Relaxed surfaces of SbCuLi4Ga2S8 (P-42m)

Miller indices refer to the conventional cell with roughly a = 5.3 Å, c = 11.2 Å. A slab's termination, or an adsorbate's site, needn't be the most stable one. Unless it was free, the lattice is the bulk crystal's, which may come from another functional.

A (001) slab (1 Cu, 2 Ga, 4 Li, 8 S and 1 Sb atoms), relaxed in r2SCAN+rVV10 with the first 6 atoms held:
16
Lattice="5.2916 0 0 0 5.2916 0 0 0 25.6333" pbc="T T F"
S 1.326 1.326 11.293
S 3.966 3.966 11.293
Li 2.646 0 12.773
Li 0 2.646 12.773
S 3.931 1.36 14.252
S 1.36 3.931 14.252
Li 2.646 0 7.631
S 4.07 1.419 8.605
S 1.222 3.872 8.605
Ga 2.646 2.646 9.948
Ga 0 0 9.957
Sb 0 0 15.624
Cu 2.646 2.646 15.665
S 1.462 1.211 17.036
S 3.829 4.081 17.036
Li 0 2.646 17.937

A (101) slab (6 Cu, 12 Ga, 24 Li, 48 S and 6 Sb atoms), relaxed in r2SCAN+rVV10:
96
Lattice="10.5833 0 0 0 12.5259 0 0 0 28.6688" pbc="T T F"
S 1.107 9.609 7.416
S 6.489 9.625 7.451
S 3.088 2.813 7.757
S 9.228 3.416 7.812
Cu 2.649 10.983 7.868
Li 0.582 1.623 8.082
Li 5.106 1.795 8.203
Li 7.757 7.785 8.243
Li 2.551 7.883 8.273
S 6.582 5.837 8.749
S 9.51 12.363 8.667
S 4.137 12.195 8.764
S 1.548 5.842 9.167
Ga 0.013 4.231 9.31
Ga 7.63 4.058 9.361
Sb 5.442 10.25 9.373
Sb 10.561 10.421 9.375
Ga 2.952 4.015 9.559
S 9.212 8.569 10.034
S 6.53 2.214 10.121
S 3.948 8.526 10.116
S 1.187 2.476 10.388
Li 2.658 0.419 10.538
Li 8.087 0.402 10.52
Li 5.368 6.608 10.569
Li 0.019 6.812 10.824
S 9.247 4.679 11.221
S 1.391 11.004 11.221
S 6.754 11.015 11.216
S 4.116 4.69 11.364
Cu 2.676 9.236 11.882
Cu 8.003 9.207 11.878
Ga 5.337 2.874 11.962
Ga 10.465 2.924 12.202
S 6.672 7.424 12.429
S 3.89 1.169 12.507
S 9.204 1.101 12.623
S 1.409 7.442 12.571
Li 5.273 11.748 12.927
Li 2.655 5.479 13.12
Li 7.928 5.552 13.135
Li 0.065 11.735 13.095
S 6.673 3.553 13.706
S 3.958 9.897 13.665
S 9.258 9.876 13.676
S 1.27 3.633 13.849
Ga 2.611 1.834 14.291
Sb 5.325 8.046 14.275
Ga 7.903 1.749 14.378
Sb 0.033 8.064 14.394
S 6.562 12.477 14.82
S 1.381 0.03 14.963
S 3.966 6.234 14.993
S 9.249 6.213 15.003
Li 2.636 10.558 15.534
Li 7.947 10.631 15.549
Li 5.357 4.375 15.574
Li 10.565 4.362 15.742
S 3.912 2.483 16.046
S 6.701 8.668 16.098
S 9.181 2.415 16.162
S 1.38 8.686 16.24
Ga 5.174 0.66 16.467
Ga 0.045 0.71 16.707
Cu 2.711 6.903 16.79
Cu 7.968 6.873 16.787
S 9.407 11.42 17.305
S 6.682 5.106 17.448
S 3.955 11.431 17.448
S 1.463 5.095 17.453
Li 5.31 9.298 17.845
Li 2.795 3.182 18.149
Li 7.95 3.165 18.131
Li 0.076 9.502 18.1
S 6.479 1.108 18.281
S 1.238 1.37 18.548
S 3.921 7.541 18.635
S 9.24 7.583 18.553
Ga 8.243 12.095 19.11
Sb 5.27 5.689 19.293
Sb 0.15 5.86 19.296
Ga 2.338 12.052 19.308
Ga 5.304 11.879 19.358
S 6.84 10.268 19.501
S 9.428 3.914 19.905
S 1.29 10.273 19.919
S 4.218 3.747 20.002
Li 7.843 8.227 20.396
Li 2.465 8.325 20.426
Li 10.397 1.789 20.466
Li 5.874 1.961 20.587
Cu 7.941 5.127 20.8
S 3.936 0.168 20.857
S 8.38 0.771 20.911
S 1.198 6.485 21.218
S 6.398 6.501 21.253

A (001) slab (1 Cu, 2 Ga, 4 Li, 8 S and 1 Sb atoms), relaxed in r2SCAN+rVV10 with the first 8 atoms held:
16
Lattice="5.2916 0 0 0 5.2916 0 0 0 24.1544" pbc="T T F"
S 1.36 1.36 9.903
S 3.931 3.931 9.903
Li 2.646 0 11.382
Li 0 2.646 11.382
S 3.966 1.326 12.861
S 1.326 3.966 12.861
Ga 0 0 14.198
Ga 2.646 2.646 14.198
S 3.923 1.368 7.124
S 1.368 3.923 7.124
Sb 0 0 8.43
Cu 2.646 2.646 8.478
S 1.321 1.321 15.601
S 3.971 3.971 15.601
Li 2.646 0 16.957
Li 0 2.646 16.957

A (102) slab (3 Cu, 6 Ga, 12 Li, 24 S and 3 Sb atoms), relaxed in r2SCAN+rVV10 with the first 16 atoms held:
48
Lattice="5.2916 0 0 0 15.521 0 0 0 24.0692" pbc="T T F"
S 1.326 0.618 11.011
Li 2.646 2.604 11.05
S 1.36 4.614 11.063
Cu 2.646 6.501 11.065
S 1.36 8.387 11.066
Li 2.646 10.397 11.08
S 1.326 12.383 11.119
Ga 2.646 14.261 11.065
S 3.931 6.635 12.947
S 3.966 14.339 12.941
Li 0 0.8 12.985
Sb 0 4.696 13
Li 0 8.593 13.015
Ga 0 12.457 13
S 3.931 2.758 13.053
S 3.966 10.575 13.059
S 1.481 4.284 7.019
S 1.263 8.268 7.131
S 1.629 12.18 7.146
S 1.172 0.573 7.216
Li 2.62 6.278 7.227
Li 2.617 14.225 7.218
Cu 2.233 10.225 7.59
Ga 2.296 2.437 7.7
Li 0.093 4.462 8.944
S 3.934 10.27 9.018
Li 0.147 12.237 8.971
S 4.034 2.438 9.121
Sb 5.29 8.303 9.122
Ga 5.269 0.479 9.163
S 3.941 6.369 9.175
S 3.955 14.158 9.177
Cu 2.585 2.752 14.917
S 1.376 4.728 14.938
S 1.392 8.779 14.933
Ga 2.615 10.734 14.915
S 1.305 12.582 14.883
S 1.284 0.945 14.975
Li 2.718 14.567 15.005
Li 2.72 6.741 15.131
Ga 4.933 8.784 16.361
Li 5.091 4.884 16.742
S 3.75 2.9 16.846
S 3.852 10.69 16.828
Li 5.145 12.71 16.762
Sb 0.015 1.073 17.079
S 4.087 6.967 17.08
S 3.914 14.678 17.071

A (103) slab (8 Cu, 16 Ga, 32 Li, 64 S and 8 Sb atoms), relaxed in r2SCAN+rVV10 with the first 48 atoms held:
128
Lattice="10.5833 0 0 0 19.5169 0 0 0 26.5802" pbc="T T F"
Li 2.646 0.636 11.289
Li 7.937 0.636 11.289
Li 0 10.42 11.325
Li 5.292 10.42 11.325
S 1.36 2.603 11.701
S 6.652 2.603 11.701
S 3.966 12.355 11.761
S 9.257 12.355 11.761
Cu 2.646 4.452 12.077
Cu 7.937 4.452 12.077
Ga 0 14.211 12.077
Ga 5.292 14.211 12.077
S 3.966 16.067 12.393
S 9.257 16.067 12.393
S 1.36 6.301 12.453
S 6.652 6.301 12.453
Li 0 18.001 12.829
Li 5.292 18.001 12.829
Li 2.646 8.268 12.864
Li 7.937 8.268 12.864
S 3.931 0.39 13.284
S 9.223 0.39 13.284
S 1.326 10.208 13.296
S 6.618 10.208 13.296
Sb 0 2.3 13.616
Sb 5.292 2.3 13.616
Ga 2.646 12.059 13.616
Ga 7.937 12.059 13.616
S 3.931 4.21 13.948
S 9.223 4.21 13.948
S 1.326 13.91 13.936
S 6.618 13.91 13.936
Li 0 6.116 14.403
Li 5.292 6.116 14.403
Li 2.646 15.849 14.368
Li 7.937 15.849 14.368
S 3.966 8.05 14.839
S 9.257 8.05 14.839
S 1.36 17.816 14.779
S 6.652 17.816 14.779
Cu 2.646 0.148 15.155
Cu 7.937 0.148 15.155
Ga 0 9.907 15.155
Ga 5.292 9.907 15.155
S 1.36 1.997 15.531
S 6.652 1.997 15.531
S 3.966 11.763 15.471
S 9.257 11.763 15.471
S 1.229 18.733 7.169
S 6.52 18.733 7.169
S 1.522 2.985 7.743
S 6.813 2.985 7.743
S 3.871 12.623 7.688
S 9.162 12.623 7.688
Ga 2.26 0.975 7.984
Ga 7.552 0.975 7.984
Sb 4.458 10.399 7.978
Sb 9.749 10.399 7.978
Li 2.563 4.967 8.25
Li 7.855 4.967 8.25
Li 5.144 14.603 8.369
Li 10.436 14.603 8.369
S 1.266 7.049 8.549
S 6.557 7.049 8.549
S 3.871 16.586 8.624
S 9.163 16.586 8.624
Ga 5.252 18.359 8.981
Ga 10.543 18.359 8.981
S 1.214 10.699 9.229
S 6.506 10.699 9.229
Cu 2.46 8.886 9.31
Cu 7.752 8.886 9.31
S 4.024 0.771 9.382
S 9.315 0.771 9.382
Li 0.04 2.783 9.563
Li 5.332 2.783 9.563
Li 2.608 12.645 9.77
Li 7.899 12.645 9.77
S 3.933 4.699 10.177
S 9.224 4.699 10.177
S 1.307 14.518 10.234
S 6.598 14.518 10.234
Sb 0.041 6.56 10.506
Sb 5.332 6.56 10.506
Ga 2.658 16.382 10.511
Ga 7.95 16.382 10.511
S 3.973 8.506 10.875
S 9.265 8.506 10.875
S 1.32 18.187 10.89
S 6.611 18.187 10.89
Li 0.017 13.649 16.001
Li 5.308 13.649 16.001
Li 2.735 3.915 16.096
Li 8.026 3.915 16.096
S 1.393 5.932 16.339
S 6.685 5.932 16.339
S 3.806 15.612 16.477
S 9.097 15.612 16.477
Sb 5.233 17.483 16.614
Sb 10.524 17.483 16.614
Ga 2.62 7.846 16.691
Ga 7.912 7.846 16.691
S 1.347 9.672 17
S 6.639 9.672 17
S 3.778 19.276 17.14
S 9.07 19.276 17.14
Li 5.094 1.841 17.323
Li 10.385 1.841 17.323
Li 2.807 11.611 17.569
Li 8.098 11.611 17.569
Ga 4.939 5.698 17.748
Ga 10.23 5.698 17.748
S 4.063 3.782 18.101
S 9.355 3.782 18.101
S 0.884 12.891 18.187
S 6.176 12.891 18.187
Li 3.096 17.076 18.472
Li 8.388 17.076 18.472
S 3.883 7.503 18.561
S 9.175 7.503 18.561
Cu 0.79 14.956 18.617
Cu 6.081 14.956 18.617
Li 5.116 9.611 18.8
Li 10.408 9.611 18.8
S 0.759 17.073 18.863
S 6.051 17.073 18.863
S 4.595 11.912 19.162
S 9.887 11.912 19.162

A (110) slab (3 Cu, 6 Ga, 12 Li, 24 S and 3 Sb atoms), relaxed in r2SCAN+rVV10 with the first 24 atoms held:
48
Lattice="7.4835 0 0 0 11.3533 0 0 0 25.5628" pbc="T T F"
S 3.742 1.381 10.882
Li 1.871 2.86 10.935
Li 5.613 2.86 10.935
S 0 7.013 10.939
S 3.742 7.013 10.93
Li 1.871 8.493 10.935
Li 5.613 8.493 10.935
S 0 1.381 10.988
Cu 0 0 12.806
Sb 3.742 0 12.806
S 1.866 4.34 12.806
S 5.617 4.34 12.806
Ga 0 5.677 12.806
Ga 3.742 5.677 12.806
S 1.818 9.972 12.806
S 5.666 9.972 12.806
S 0 1.381 14.624
S 3.742 1.381 14.73
Li 1.871 2.86 14.677
Li 5.613 2.86 14.677
S 0 7.013 14.672
S 3.742 7.013 14.681
Li 1.871 8.493 14.677
Li 5.613 8.493 14.677
S 0 1.919 7.388
Li 1.831 3.505 7.679
Li 5.653 3.505 7.679
S 1.846 6.051 7.686
S 5.637 6.051 7.686
Ga 0 6.334 8.83
S 1.873 10.041 8.782
S 5.611 10.041 8.782
Sb 0 0.146 8.964
Ga 3.742 5.749 9.045
S 3.742 3.515 9.091
Cu 3.742 11.02 9.433
Cu 3.742 11.03 16.148
S 1.881 4.234 16.584
S 5.603 4.234 16.584
Ga 0 5.558 16.566
Ga 3.742 5.587 16.572
S 1.844 10.049 16.643
S 5.64 10.049 16.643
Sb 0 0.325 16.793
Li 1.828 8.264 18.203
Li 5.656 8.264 18.203
S 0 6.805 18.41
S 3.742 6.908 18.362

A (211) slab (5 Cu, 10 Ga, 20 Li, 40 S and 5 Sb atoms), relaxed in r2SCAN+rVV10 with the first 30 atoms held:
80
Lattice="11.8325 0 0 -4.733 11.5973 0 0 0 25.9079" pbc="T T F"
Sb 4.733 1.932 10.962
Ga 8.283 7.73 10.962
S 6.558 3.408 11.275
S -1.779 9.159 11.267
Li 2.366 4.973 11.536
Li 5.916 10.729 11.545
S 0.608 0.69 11.773
S 4.14 6.543 11.818
Cu 8.283 2.173 12.12
Ga 0 7.972 12.12
S 10.007 3.643 12.401
S 1.779 9.401 12.428
Li 5.916 5.215 12.695
Li -2.366 10.97 12.704
S 4.125 0.952 13.03
S 7.693 6.783 12.968
Sb 0 2.414 13.278
Ga 3.55 8.213 13.278
S 1.825 3.891 13.592
S 5.32 9.642 13.583
Li 9.466 5.456 13.853
Li 1.183 11.212 13.862
S 7.708 1.173 14.09
S -0.593 7.026 14.134
Cu 3.55 2.656 14.437
Ga 7.099 8.455 14.437
S 5.274 4.126 14.718
S -2.954 9.884 14.745
Li 1.183 5.697 15.011
Li 4.733 11.453 15.02
S 5.084 11.299 6.989
S 8.001 2.915 7.614
S -0.139 8.672 7.597
Li -0.698 11.11 7.612
Li 6.738 10.006 8.024
Li 3.837 4.212 8.309
S 5.329 5.868 8.257
S -2.915 10.837 8.289
Cu 6.632 1.513 8.437
Sb 9.671 1.418 8.479
S -0.226 2.728 8.74
S 3.238 8.757 8.812
Ga -1.984 8.854 8.874
Li 7.193 4.729 9.054
Ga 1.3 7.854 9.053
S 9.061 6.626 9.19
S 5.382 0.144 9.483
Cu 1.234 1.137 9.594
Ga 4.827 7.359 9.777
S 2.827 2.886 9.956
Li -1.151 4.665 10.053
S 6.497 8.909 10.164
Li 2.598 10.506 10.356
S 8.967 0.572 10.638
S 0.614 6.371 10.584
S 3.022 7.114 15.15
S -0.54 1.371 15.365
Sb 7.121 2.897 15.613
Ga -1.244 8.62 15.705
S 8.879 4.474 15.976
S 0.587 10.024 16.001
Cu -1.108 3.322 16.221
Li 4.754 5.947 16.225
Li 1.318 0.137 16.432
S 6.499 7.623 16.498
S 3.086 1.894 16.564
Ga 2.315 8.656 16.631
S 3.854 10.281 17.042
S 0.43 4.606 17.117
Li 5 0.546 17.229
Li 8.408 6.432 17.298
Ga 5.944 9.609 17.387
S 6.899 1.953 17.738
S -1.726 7.872 17.709
Li 9.251 0.765 18.052
Sb 2.219 3.45 18.217
Li 0.03 6.561 18.305
S 6.899 11.284 18.296
S 3.602 5.724 18.358
S 2.294 7.326 18.579

A (102) slab (6 Cu, 12 Ga, 24 Li, 48 S and 6 Sb atoms), relaxed in r2SCAN+rVV10:
96
Lattice="10.5833 0 0 0 15.521 0 0 0 26" pbc="T T F"
S 1.544 4.24 7.023
S 1.324 8.215 7.159
S 1.106 0.467 7.265
S 1.865 12.099 7.271
Li 2.6 6.225 7.435
Li 2.596 14.233 7.351
Cu 2.35 10.103 7.649
Ga 2.141 2.335 7.716
Li 10.494 4.427 8.804
Sb 5.678 8.236 8.849
S 9.224 10.277 8.919
Li 0.088 12.243 8.921
S 4.104 2.385 8.995
S 9.074 6.446 9.025
S 4.102 10.184 8.993
S 9.277 2.459 9.134
Sb 10.48 8.331 9.061
S 9.11 14.172 9.127
Ga 10.367 0.564 9.193
S 4.114 6.411 9.169
Li 5.309 12.198 9.202
Li 5.333 4.434 9.284
S 3.953 14.151 9.282
Ga 4.982 0.507 9.795
S 1.316 4.674 10.926
S 1.341 0.603 11.005
Li 8.055 2.627 11.05
Cu 2.707 6.509 10.978
Cu 7.971 6.585 11.021
S 1.365 8.378 10.953
Li 2.695 10.381 10.971
Li 8.025 10.382 10.98
Li 2.613 2.665 11.056
S 6.642 8.448 11.054
S 1.254 12.33 11.104
S 6.624 12.351 11.143
Ga 7.992 14.18 11.068
S 6.693 0.623 11.164
S 6.737 4.63 11.163
Ga 2.513 14.201 11.165
Sb 0.035 4.702 12.925
S 3.954 6.615 12.879
S 9.235 6.647 12.95
Li 0.017 8.611 12.858
S 3.948 14.334 12.947
Li 0.023 0.799 12.988
Li 5.314 8.593 13.012
S 3.959 10.579 13.023
Ga 5.272 12.458 12.998
Ga 10.564 12.456 13.002
S 9.251 14.335 12.977
Li 5.308 0.782 13.142
S 3.943 2.746 13.05
S 9.246 2.778 13.121
Sb 5.327 4.691 13.075
S 9.239 10.58 13.053
S 1.445 4.763 14.837
S 1.401 8.77 14.836
Ga 7.804 10.713 14.835
S 1.35 0.945 14.946
Li 7.905 6.728 14.944
Ga 2.701 10.734 14.932
S 1.333 12.563 14.857
S 6.546 12.584 14.896
S 6.657 1.015 15.047
Cu 2.68 2.807 14.979
Cu 7.999 2.884 15.022
Li 2.763 6.766 14.95
S 6.632 8.79 14.995
Li 2.734 14.532 15.02
Li 7.987 14.533 15.029
S 6.608 4.718 15.074
Ga 10.273 8.885 16.205
Li 0.041 4.959 16.716
S 9.244 10.762 16.718
S 9.406 2.982 16.831
Ga 5.075 8.829 16.807
Li 0.018 12.716 16.798
Sb 5.189 1.062 16.939
S 3.985 6.934 16.866
S 3.818 10.742 16.873
S 3.782 2.947 16.975
S 9.396 7.008 17.005
S 9.394 14.73 17.007
Li 5.379 12.671 17.079
S 3.932 14.636 17.081
Sb 0.387 1.157 17.151
Li 5.202 4.966 17.196
Ga 7.433 7.058 18.284
Cu 7.642 14.811 18.351
Li 7.892 3.167 18.565
Li 7.888 10.68 18.649
S 6.398 8.926 18.735
S 7.156 12.815 18.729
S 6.616 1.178 18.841
S 6.835 5.153 18.977
